Relaxed structures: Ge0.875Sn0.125/Si0.65625Ge0.25Sn0.09375 on Ge0.9Sn0.1(001)

Each layer is strained to the substrate's lattice, and an alloy is one quasirandom cell.

Bulk Si0.65625Ge0.25Sn0.09375, strained in its (001) plane (8 Ge, 21 Si and 3 Sn atoms), relaxed in r2SCAN+rVV10:
32
Lattice="8.1162 0 0 0 8.1162 0 0 0 10.9249" pbc="T T T"
Si 4.051 4.066 0.702
Si 4.081 8.104 0.734
Sn 8.097 0.101 0.827
Si 0.008 3.963 0.805
Si 2.05 4.03 2.07
Ge 6.067 4.058 2.104
Si 2.169 0.011 2.164
Si 5.948 8.109 2.199
Si 2.095 2.04 3.427
Si 2.049 6.065 3.423
Si 6.026 2.014 3.459
Si 6.069 6.095 3.457
Si 4.07 6.049 4.745
Si 8.103 6.093 4.743
Ge 0.01 2.017 4.758
Si 4.052 2.067 4.76
Si 4.071 4.053 6.033
Ge 4.045 0.009 6.062
Si 8.1 4.095 6.08
Si 0.013 8.074 6.114
Ge 2.067 4.128 7.341
Ge 6.041 4.025 7.438
Si 2.027 8.043 7.393
Ge 6.09 0.042 7.494
Ge 2.171 6.097 8.775
Ge 5.957 6.071 8.81
Sn 2.038 2.026 8.875
Si 6.062 2.062 8.905
Sn 0.015 5.984 10.199
Si 7.996 2.153 10.264
Si 4.058 6.089 10.287
Si 4.162 2.025 10.351

A superlattice of the two layers (53 Ge, 34 Si and 9 Sn atoms), relaxed in r2SCAN:
96
Lattice="8.1162 0 0 0 8.1162 0 0 0 33.7484" pbc="T T T"
Ge 8.106 4.109 0.664
Ge 0.007 8.053 0.691
Ge 4.053 8.1 0.724
Ge 4.067 4.063 0.752
Ge 2.001 4.086 2.084
Ge 6.115 4.078 2.142
Ge 2.014 8.078 2.126
Ge 6.105 8.084 2.129
Ge 1.937 2.048 3.43
Ge 6.185 2.021 3.509
Ge 2.034 6.054 3.563
Ge 6.084 6.083 3.6
Ge 0.048 2.042 4.964
Sn 4.018 2.042 4.964
Ge 0.022 6.068 4.977
Ge 4.039 6.057 5.029
Ge 0.104 8.108 6.338
Ge 0.025 4.063 6.426
Ge 4.046 4.113 6.544
Ge 3.939 8.041 6.455
Sn 6.119 0.056 7.845
Ge 6.129 4.024 7.866
Ge 1.998 4.087 7.942
Ge 1.981 8.082 7.924
Ge 1.943 2.023 9.307
Ge 6.19 2.123 9.38
Ge 2.003 6.091 9.423
Sn 6.097 6.018 9.509
Sn 4.047 2.036 10.849
Ge 0.028 2.052 10.864
Ge 0.107 6.077 10.962
Ge 3.943 6.088 10.955
Ge 0.02 0.006 12.314
Ge 0.049 4.062 12.347
Ge 4.013 4.126 12.392
Ge 4.041 8.056 12.415
Ge 6.088 4.094 13.723
Ge 2.031 4.066 13.809
Ge 1.997 8.113 13.801
Ge 6.121 8.087 13.772
Ge 6.145 2.057 15.114
Ge 1.973 2.038 15.168
Ge 2.028 6.081 15.233
Ge 6.09 6.064 15.222
Ge 8.109 2.146 16.575
Ge 0.001 5.982 16.61
Sn 4.067 2.021 16.703
Ge 4.057 6.091 16.689
Si 0.025 4.061 18.042
Sn 8.11 0.011 18.076
Si 4.034 4.156 18.134
Si 4.061 8.015 18.171
Si 2.013 4.084 19.427
Ge 6.107 4.078 19.429
Si 2.125 8.09 19.533
Si 5.988 8.095 19.533
Si 2.065 2.048 20.75
Si 6.053 2.018 20.781
Si 2.02 6.068 20.829
Si 6.096 6.097 20.822
Ge 0.008 2.021 22.123
Si 4.052 2.072 22.073
Si 4.077 6.048 22.103
Si 8.095 6.093 22.149
Ge 4.049 0.019 23.414
Si 4.076 4.044 23.387
Si 8.097 4.089 23.464
Si 0.011 8.082 23.496
Ge 2.073 4.12 24.713
Ge 6.038 4.015 24.817
Si 2.031 8.049 24.764
Ge 6.088 0.05 24.873
Ge 2.171 6.097 26.148
Ge 5.958 6.07 26.191
Sn 2.039 2.024 26.262
Si 6.062 2.061 26.296
Sn 0.017 5.983 27.594
Si 4.163 2.023 27.739
Si 7.996 2.149 27.664
Si 4.056 6.088 27.67
Si 4.049 4.063 29.012
Si 4.081 8.103 29.047
Si 0.008 3.958 29.139
Sn 8.095 0.099 29.165
Si 2.065 4.021 30.399
Ge 6.049 4.055 30.434
Si 2.182 0.015 30.49
Si 5.932 8.105 30.531
Si 2.066 6.063 31.737
Si 2.115 2.035 31.778
Si 6.004 2.011 31.798
Si 6.049 6.091 31.798
Si 0.005 6.09 33.018
Ge 0.001 2.014 33.06
Si 4.052 6.058 33.117
Si 4.058 2.046 33.162
